Relaxed structures: P3121 BaZnO2(0001) on 4H SiC(10-10)

2 cells of BaZnO2(0001) on 2 of SiC(10-10), with [11-20] along [1-210]; the film is strained by +4.9% and −0.9% in the plane and −1.9% along its normal. The learned potential PET-MAD placed the film on the substrate, for up to three pairs of terminations. DFT then relaxed up to 6 Å on each side of the interface, with the rest of the substrate held and the rest of the film rigid, and the same atoms of each slab alone.

The interface (18 Ba, 56 C, 36 O, 56 Si and 18 Zn atoms), relaxed in r2SCAN+rVV10:
184
Lattice="6.1479 0 0 0 10.0628 0 0 0 51.2" pbc="T T F"
C 1.536 0.694 6.847
C 4.61 0.694 6.847
Si 1.536 2.399 6.908
Si 4.61 2.399 6.908
C 3.072 3.258 7.465
C 6.146 3.258 7.465
Si 3.072 9.985 7.456
Si 6.146 9.985 7.456
C 3.071 8.194 7.693
C 6.146 8.194 7.693
Si 3.072 5.066 7.762
Si 6.146 5.066 7.762
Si 1.535 7.62 8.427
Si 4.609 7.62 8.427
C 1.536 5.689 8.499
C 4.61 5.689 8.499
C 3.073 0.627 9.373
C 6.147 0.627 9.373
Si 0 2.467 9.408
Si 3.074 2.467 9.408
Si 1.536 0.002 10.244
Si 4.61 0.002 10.244
C 1.536 3.169 10.232
C 4.61 3.169 10.232
Si 1.537 5.047 10.304
Si 4.611 5.047 10.304
C 1.536 8.179 10.281
C 4.61 8.179 10.281
C 3.073 5.664 11.149
C 6.147 5.664 11.149
Si 0 7.579 11.142
Si 3.074 7.579 11.142
C 1.537 0.625 12.038
C 4.611 0.625 12.038
Si 1.537 2.516 12.038
Si 4.611 2.516 12.038
Si 0 0.001 12.925
Si 3.074 0.001 12.925
C 0 3.147 12.925
C 3.074 3.147 12.925
Si 0 5.033 12.925
Si 3.074 5.033 12.925
C 0 8.178 12.925
C 3.074 8.178 12.925
C 1.537 5.656 13.813
C 4.611 5.656 13.813
Si 1.537 7.548 13.813
Si 4.611 7.548 13.813
C 0 0.625 14.7
C 3.074 0.625 14.7
Si 0 2.516 14.7
Si 3.074 2.516 14.7
Si 1.537 0.001 15.587
Si 4.611 0.001 15.587
C 1.537 3.147 15.587
C 4.611 3.147 15.587
Si 1.537 5.033 15.587
Si 4.611 5.033 15.587
C 1.537 8.178 15.587
C 4.611 8.178 15.587
C 0 5.656 16.475
C 3.074 5.656 16.475
Si 0 7.548 16.475
Si 3.074 7.548 16.475
C 1.537 0.625 17.362
C 4.611 0.625 17.362
Si 1.537 2.516 17.362
Si 4.611 2.516 17.362
Si 0 0.001 18.25
Si 3.074 0.001 18.25
C 0 3.147 18.25
C 3.074 3.147 18.25
Si 0 5.033 18.25
Si 3.074 5.033 18.25
C 0 8.178 18.25
C 3.074 8.178 18.25
C 1.537 5.656 19.137
C 4.611 5.656 19.137
Si 1.537 7.548 19.137
Si 4.611 7.548 19.137
C 0.01 0.626 20.034
C 3.081 0.634 20.023
Si 3.078 2.535 20.03
Si 6.142 2.532 20.032
Si 4.607 0 20.887
C 1.537 3.141 20.891
C 4.605 3.143 20.918
Si 1.546 5.029 20.905
Si 4.593 5.029 20.917
C 1.54 8.184 20.936
C 4.605 8.183 20.934
Si 1.563 10.06 20.897
C 0.003 5.67 21.744
C 3.059 5.653 21.822
Si 6.146 7.529 21.803
Si 3.07 7.528 21.85
C 1.602 0.625 22.729
C 4.611 0.626 22.689
Si 4.632 2.549 22.75
Si 1.51 2.556 22.695
Si 0.025 9.961 23.225
C 0.011 3.144 23.538
C 3.057 3.155 23.532
Si 6.144 4.99 23.483
Si 3.056 5.009 23.642
C 3.075 8.152 23.648
C 6.139 8.208 23.695
Si 3.141 10.005 23.66
C 4.637 5.632 24.404
C 1.481 5.681 24.492
Si 4.586 7.456 24.542
Si 1.545 7.55 24.595
O 3.306 0.466 25.207
Zn 2.551 2.301 25.196
Zn 6.115 5.164 25.81
O 1.524 8.182 26.138
O 4.607 7.87 26.156
Ba 5.781 0.252 26.496
O 1.726 2.385 26.829
Ba 3.062 4.927 26.975
Zn 3.116 8.184 27.358
O 5.586 4.852 27.558
Zn 0.433 3.275 27.956
O 5.464 1.857 28.602
O 2.476 6.912 28.664
O 4.471 9.192 28.825
Ba 2.872 1.492 28.916
Ba 5.934 6.939 28.864
O 1.797 3.815 29.336
Zn 5.593 0.392 29.91
Zn 2.524 5.425 30.032
O 1.226 0.455 30.743
O 4.3 5.486 30.743
Ba 5.948 3.329 31.053
Ba 2.874 8.361 31.053
O 4.298 1.17 31.357
O 1.224 6.201 31.357
Zn 2.521 1.213 32.141
Zn 5.595 6.244 32.141
O 1.578 2.665 32.981
O 4.652 7.696 32.981
Ba 5.858 0.004 33.249
Ba 2.784 5.035 33.249
O 5.438 4.775 33.508
O 2.364 9.807 33.508
Zn 0.24 3.33 34.34
Zn 3.315 8.361 34.34
O 5.434 1.883 35.165
O 2.36 6.914 35.165
Ba 2.786 1.625 35.428
Ba 5.86 6.656 35.428
O 1.575 3.994 35.703
O 4.649 9.025 35.703
Zn 5.595 0.416 36.538
Zn 2.521 5.448 36.538
O 1.226 0.455 37.319
O 4.3 5.486 37.319
Ba 5.948 3.329 37.629
Ba 2.874 8.361 37.629
O 4.298 1.17 37.933
O 1.224 6.201 37.933
Zn 2.521 1.213 38.717
Zn 5.595 6.244 38.717
O 1.633 2.698 39.58
O 4.628 7.665 39.556
Ba 2.834 5.013 39.719
Ba 5.848 10.029 39.855
O 2.366 9.754 40.019
O 5.492 4.766 40.062
Zn 0.277 3.329 40.938
Zn 3.234 8.294 40.938
O 5.476 1.874 41.745
O 2.355 6.758 41.725
Ba 2.749 1.507 42.047
Ba 5.871 6.632 41.991
O 4.576 8.943 42.23
O 1.425 3.989 42.503
Zn 2.784 5.234 42.881
Zn 5.653 0.29 43.09
O 1.303 9.944 43.395
O 4.415 5.264 43.695
Ba 5.623 3.164 44.157
O 4.311 0.983 44.31
Ba 3.147 8.839 44.358

The strained slab of P3121 BaZnO2(0001) alone (18 Ba, 36 O and 18 Zn atoms), relaxed in r2SCAN+rVV10:
72
Lattice="6.1479 0 0 0 10.0628 0 0 0 32" pbc="T T F"
O 1.097 3.075 6.791
O 3.759 7.579 6.798
Zn 5.288 6.515 6.894
Zn 1.77 1.492 6.968
O 0.614 7.589 7.275
Ba 2.437 5.276 7.434
Ba 5.16 9.681 7.509
O 2.488 0.108 7.772
O 5.035 4.926 7.899
Zn 2.328 8.211 7.985
Zn 6.125 3.437 8.447
O 5.43 1.907 9.357
O 2.36 7.032 9.547
O 1.526 4.049 9.808
Ba 2.849 1.754 9.905
Ba 5.823 6.761 9.859
O 4.729 9.065 9.933
Zn 5.66 0.426 10.716
Zn 2.511 5.469 10.736
O 1.216 0.477 11.574
O 4.29 5.509 11.574
Ba 5.938 3.351 11.884
Ba 2.864 8.383 11.884
O 4.288 1.192 12.188
O 1.214 6.224 12.188
Zn 2.511 1.235 12.972
Zn 5.585 6.266 12.972
O 1.568 2.687 13.812
O 4.642 7.718 13.812
Ba 5.848 0.026 14.08
Ba 2.774 5.057 14.08
O 5.428 4.797 14.339
O 2.354 9.829 14.339
Zn 0.23 3.352 15.17
Zn 3.304 8.383 15.17
O 5.424 1.905 15.996
O 2.35 6.936 15.996
Ba 2.776 1.647 16.259
Ba 5.85 6.678 16.259
O 1.565 4.016 16.534
O 4.639 9.047 16.534
Zn 5.585 0.439 17.368
Zn 2.511 5.47 17.368
O 1.216 0.477 18.15
O 4.29 5.509 18.15
Ba 5.938 3.351 18.46
Ba 2.864 8.383 18.46
O 4.288 1.192 18.763
O 1.214 6.224 18.763
Zn 2.511 1.235 19.547
Zn 5.585 6.266 19.547
O 1.623 2.72 20.411
O 4.618 7.687 20.387
Ba 2.824 5.035 20.55
Ba 5.838 10.051 20.686
O 2.356 9.776 20.849
O 5.481 4.788 20.893
Zn 0.267 3.351 21.768
Zn 3.224 8.316 21.769
O 5.466 1.897 22.576
O 2.344 6.78 22.556
Ba 5.861 6.654 22.822
Ba 2.739 1.529 22.878
O 4.566 8.965 23.061
O 1.415 4.011 23.334
Zn 2.774 5.257 23.711
Zn 5.643 0.312 23.921
O 1.292 9.966 24.226
O 4.405 5.286 24.526
Ba 5.613 3.186 24.988
O 4.301 1.005 25.141
Ba 3.137 8.861 25.189

The interface (18 Ba, 56 C, 36 O, 56 Si and 18 Zn atoms), relaxed in r2SCAN+rVV10:
184
Lattice="6.1479 0 0 0 10.0628 0 0 0 51.2" pbc="T T F"
C 1.536 0.694 6.515
C 4.61 0.694 6.515
Si 1.536 2.399 6.576
Si 4.61 2.399 6.576
C 3.072 3.258 7.133
C 6.146 3.258 7.133
Si 3.072 9.985 7.124
Si 6.146 9.985 7.124
Si 3.072 5.066 7.43
Si 6.146 5.066 7.43
C 3.071 8.194 7.361
C 6.146 8.194 7.361
Si 1.535 7.62 8.095
Si 4.609 7.62 8.095
C 1.536 5.689 8.167
C 4.61 5.689 8.167
C 3.073 0.627 9.041
C 6.147 0.627 9.041
Si 0 2.467 9.076
Si 3.074 2.467 9.076
Si 1.536 0.002 9.912
Si 4.61 0.002 9.912
C 1.536 3.169 9.9
C 4.61 3.169 9.9
C 1.536 8.179 9.949
C 4.61 8.179 9.949
Si 1.537 5.047 9.972
Si 4.611 5.047 9.972
C 3.073 5.664 10.817
C 6.147 5.664 10.817
Si 0 7.579 10.81
Si 3.074 7.579 10.81
C 1.537 0.625 11.706
C 4.611 0.625 11.706
Si 1.537 2.516 11.706
Si 4.611 2.516 11.706
Si 0 0.001 12.593
Si 3.074 0.001 12.593
C 0 3.147 12.593
C 3.074 3.147 12.593
Si 0 5.033 12.593
Si 3.074 5.033 12.593
C 0 8.178 12.593
C 3.074 8.178 12.593
C 1.537 5.656 13.481
C 4.611 5.656 13.481
Si 1.537 7.548 13.481
Si 4.611 7.548 13.481
C 0 0.625 14.368
C 3.074 0.625 14.368
Si 0 2.516 14.368
Si 3.074 2.516 14.368
Si 1.537 0.001 15.256
Si 4.611 0.001 15.256
C 1.537 3.147 15.256
C 4.611 3.147 15.256
Si 1.537 5.033 15.256
Si 4.611 5.033 15.256
C 1.537 8.178 15.256
C 4.611 8.178 15.256
C 0 5.656 16.143
C 3.074 5.656 16.143
Si 0 7.548 16.143
Si 3.074 7.548 16.143
C 1.537 0.625 17.03
C 4.611 0.625 17.03
Si 1.537 2.516 17.03
Si 4.611 2.516 17.03
Si 0 0.001 17.918
Si 3.074 0.001 17.918
C 0 3.147 17.918
C 3.074 3.147 17.918
Si 0 5.033 17.918
Si 3.074 5.033 17.918
C 0 8.178 17.918
C 3.074 8.178 17.918
C 1.537 5.656 18.805
C 4.611 5.656 18.805
Si 1.537 7.548 18.805
Si 4.611 7.548 18.805
C 0.008 0.613 19.702
C 3.077 0.615 19.703
Si 0.01 2.502 19.681
Si 3.065 2.504 19.683
C 1.536 3.133 20.544
C 4.612 3.151 20.511
Si 1.547 -0.001 20.623
Si 4.616 0.001 20.603
Si 1.535 5.019 20.586
Si 4.609 5.034 20.587
C 1.533 8.177 20.592
C 4.607 8.179 20.593
C 0 5.661 21.453
C 3.069 5.655 21.455
Si 3.072 7.536 21.469
Si 6.137 7.541 21.473
Si 4.614 2.491 22.283
C 1.556 0.609 22.419
C 4.639 0.608 22.374
Si 1.539 2.493 22.377
C 3.081 3.188 23.026
C 6.141 3.21 23.013
Si 0.022 0.02 23.316
Si 3.096 5.022 23.29
Si 6.114 5.033 23.285
C 3.075 8.162 23.283
C 6.125 8.18 23.306
Si 3.113 0.019 23.374
Si 1.527 7.385 23.855
C 1.528 5.624 24.148
C 4.607 5.634 24.121
Si 4.587 7.449 24.205
O 6.106 0.512 24.878
Ba 4.586 2.843 25.302
O 4.513 8.043 25.741
Zn 4.305 9.968 25.686
Zn 1.492 4.832 26.084
O 2.872 3.739 26.849
Ba 1.532 1.33 27.017
O 0.079 3.626 26.998
Ba 4.644 5.839 27.254
O 4.335 0.995 27.354
O 1.175 6.252 27.5
Zn 5.024 2.683 28.294
Zn 1.908 7.665 28.372
O 1.373 9.325 28.989
Ba 1.658 4.34 29.289
O 4.31 4.088 29.366
Ba 4.757 9.516 29.367
O 0.35 1.984 29.525
O 3.518 7.157 29.514
Zn 1.416 0.681 30.43
Zn 4.437 5.706 30.496
O 3.162 0.636 31.262
O 0.088 5.667 31.262
Ba 4.809 2.793 31.572
Ba 1.735 7.825 31.572
O 3.16 4.952 31.875
O 0.086 9.984 31.875
Zn 1.382 4.91 32.659
Zn 4.456 9.941 32.659
O 0.44 3.457 33.5
O 3.514 8.489 33.5
Ba 1.645 1.087 33.767
Ba 4.719 6.119 33.767
O 4.299 1.347 34.026
O 1.225 6.378 34.026
Zn 5.25 2.793 34.858
Zn 2.176 7.824 34.858
O 4.296 4.24 35.683
O 1.222 9.271 35.683
Ba 1.648 4.497 35.947
Ba 4.722 9.529 35.947
O 0.437 2.129 36.221
O 3.511 7.16 36.221
Zn 1.383 0.674 37.056
Zn 4.457 5.706 37.056
O 3.162 0.636 37.837
O 0.088 5.667 37.837
Ba 4.809 2.793 38.148
Ba 1.735 7.825 38.148
O 3.16 4.952 38.451
O 0.086 9.984 38.451
Zn 1.382 4.91 39.235
Zn 4.456 9.941 39.235
O 0.465 3.436 40.045
O 3.51 8.519 40.121
Ba 4.755 6.185 40.236
Ba 1.647 1.086 40.3
O 4.334 1.38 40.609
O 1.277 6.391 40.552
Zn 5.288 2.829 41.5
Zn 2.163 7.825 41.473
O 4.381 4.385 42.159
O 1.167 9.223 42.323
Ba 1.721 4.536 42.522
Ba 4.74 9.65 42.551
O 0.597 2.087 42.668
O 3.486 7.091 42.875
Zn 4.889 5.845 43.319
Zn 1.693 0.887 43.473
O 0.376 6.153 44.034
O 3.032 0.123 44.379
Ba 1.963 7.922 44.688

The strained slab of P3121 BaZnO2(0001) alone (18 Ba, 36 O and 18 Zn atoms), relaxed in r2SCAN+rVV10:
72
Lattice="6.1479 0 0 0 10.0628 0 0 0 33.6" pbc="T T F"
Ba 5.018 2.67 6.956
O 6.112 0.405 7.263
O 3.459 4.455 7.615
Zn 4.768 9.714 8.179
Zn 1.813 4.735 8.329
O 0.408 3.497 8.758
O 3.688 8.503 8.995
Ba 1.66 0.955 9.107
Ba 4.803 6.058 9.138
O 4.252 1.368 9.316
O 1.324 6.192 9.507
Zn 2.218 7.766 10.149
Zn 5.236 2.783 10.177
O 1.251 9.223 11.022
O 4.36 4.231 11.097
Ba 1.68 4.426 11.438
Ba 4.707 9.535 11.359
O 0.439 2.08 11.525
O 3.534 7.181 11.621
Zn 1.385 0.637 12.395
Zn 4.471 5.722 12.42
O 3.159 0.62 13.209
O 0.085 5.652 13.209
Ba 4.806 2.777 13.519
Ba 1.732 7.809 13.519
O 3.157 4.937 13.822
O 0.083 9.968 13.822
Zn 1.38 4.894 14.606
Zn 4.454 9.925 14.606
O 0.437 3.442 15.447
O 3.511 8.473 15.447
Ba 1.643 1.071 15.714
Ba 4.716 6.103 15.714
O 4.296 1.331 15.973
O 1.222 6.363 15.973
Zn 5.247 2.777 16.805
Zn 2.173 7.808 16.805
O 4.293 4.224 17.63
O 1.219 9.255 17.63
Ba 1.645 4.482 17.894
Ba 4.719 9.513 17.894
O 0.434 2.113 18.169
O 3.508 7.145 18.169
Zn 1.38 0.659 19.003
Zn 4.454 5.69 19.003
O 3.159 0.62 19.785
O 0.085 5.652 19.785
Ba 4.806 2.777 20.095
Ba 1.732 7.809 20.095
O 3.157 4.937 20.398
O 0.083 9.968 20.398
Zn 1.38 4.894 21.182
Zn 4.454 9.925 21.182
O 0.463 3.42 21.992
O 3.507 8.504 22.068
Ba 1.644 1.07 22.247
Ba 4.752 6.17 22.183
O 1.274 6.375 22.499
O 4.331 1.364 22.556
Zn 5.286 2.813 23.447
Zn 2.16 7.809 23.42
O 4.379 4.369 24.106
O 1.164 9.207 24.27
Ba 1.718 4.52 24.469
Ba 4.737 9.635 24.498
O 0.594 2.071 24.615
O 3.484 7.075 24.822
Zn 4.887 5.83 25.266
Zn 1.69 0.871 25.42
O 0.373 6.137 25.981
O 3.029 0.107 26.326
Ba 1.96 7.906 26.635
